Relaxed surfaces of Bi2Po2Te (R3m)

Miller indices refer to the conventional cell with roughly a = 4.5 Å, c = 31.9 Å. A slab's termination, or an adsorbate's site, needn't be the most stable one. Unless it was free, the lattice is the bulk crystal's, which may come from another functional.

A (0001) slab (2 Bi, 2 Po and 1 Te atoms), relaxed in r2SCAN+rVV10 with the first atom held:
5
Lattice="4.4624 0 0 -2.2312 3.8646 0 0 0 22.1445" pbc="T T F"
Po 0 2.576 10.988
Te 0 0 7.219
Bi 2.231 1.288 8.897
Bi 0 0 13.083
Po 2.231 1.288 14.877

A (11-20) slab (12 Bi, 12 Po and 6 Te atoms), relaxed in r2SCAN+rVV10:
30
Lattice="7.7292 0 0 2.5764 10.4986 0 0 0 25.6161" pbc="T T F"
Po 2.469 3.725 7.109
Po 2.602 10.46 7.093
Te 7.813 6.785 7.215
Bi 4.923 2.025 7.45
Bi 5.395 8.424 7.503
Bi 1.132 1.989 9.178
Bi 9.187 8.496 9.19
Po 6.374 3.855 9.393
Te 3.964 6.746 9.446
Po 6.483 10.487 9.493
Po 2.562 3.953 11.565
Te 7.679 6.703 11.596
Po 7.727 0 11.719
Bi 5.155 2.277 11.874
Bi 5.064 8.335 11.928
Bi 1.29 2.277 13.742
Bi 8.929 8.335 13.688
Po 3.863 0 13.897
Te 3.815 6.703 14.02
Po 6.427 3.953 14.051
Po 2.618 10.487 16.123
Po 2.51 3.855 16.223
Te 7.829 6.746 16.17
Bi 4.997 1.989 16.438
Bi 5.322 8.496 16.426
Bi 9.259 8.424 18.113
Bi 1.059 2.025 18.166
Te 3.948 6.785 18.401
Po 6.334 3.725 18.507
Po 6.467 10.46 18.523

A (01-18) slab (12 Bi, 12 Po and 6 Te atoms), relaxed in r2SCAN+rVV10 with the first 12 atoms held:
30
Lattice="4.4624 0 0 0 14.7114 0 0 0 29.9555" pbc="T T F"
Po 2.231 11.176 11.694
Te 0 14.086 12.746
Bi 2.231 1.491 13.018
Po 0 3.862 13.54
Bi 2.231 6.291 14.119
Po 0 8.469 14.452
Te 2.231 11.379 15.504
Bi 0 13.495 15.776
Po 2.231 1.155 16.298
Bi 0 3.584 16.877
Po 2.231 5.761 17.21
Te 0 8.672 18.262
Te 0 4.806 7.311
Bi 2.231 6.981 7.804
Po 0 9.322 8.013
Bi 2.231 11.93 8.747
Po 0 13.986 8.928
Te 2.231 1.962 9.983
Bi 0 4.065 10.167
Po 2.231 6.505 10.773
Bi 0 9.025 11.191
Bi 2.231 10.779 18.667
Po 0 13.206 19.106
Bi 2.231 1.036 19.67
Po 0 3.176 20.01
Te 2.231 5.911 20.973
Bi 0 7.898 21.109
Po 2.231 10.381 21.863
Bi 0 12.758 22.078
Po 2.231 0.264 22.636

A (0 1 -1 11) slab (12 Bi, 12 Po and 6 Te atoms), relaxed in r2SCAN+rVV10 with the first 14 atoms held:
30
Lattice="4.4624 0 0 2.2312 17.6356 0 0 0 29.0701" pbc="T T F"
Te 2.231 15.421 11.831
Bi 4.462 7.506 11.968
Bi 4.462 17.468 12.431
Po 2.231 9.605 12.638
Po 4.462 2.092 13.317
Te 4.462 12.315 14.132
Bi 2.231 4.401 14.269
Bi 2.231 14.363 14.731
Po 4.462 6.5 14.938
Po 4.462 16.623 15.618
Te 2.231 9.21 16.433
Bi 4.462 1.296 16.57
Bi 4.462 11.258 17.032
Po 2.231 3.395 17.239
Te 4.463 4.027 7.336
Bi 2.232 6.122 8.185
Po 4.463 8.342 8.77
Te 2.232 0.748 9.514
Bi 2.231 10.805 9.844
Bi 4.463 2.792 9.999
Po 4.462 12.808 10.378
Po 2.232 5.12 11.03
Po 2.231 13.571 17.974
Te 4.463 6.066 18.678
Bi 4.462 15.952 18.95
Bi 2.232 8 19.137
Po 4.462 0.393 19.579
Po 4.462 10.354 20.234
Bi 2.231 12.598 20.83
Po 4.462 14.736 21.74
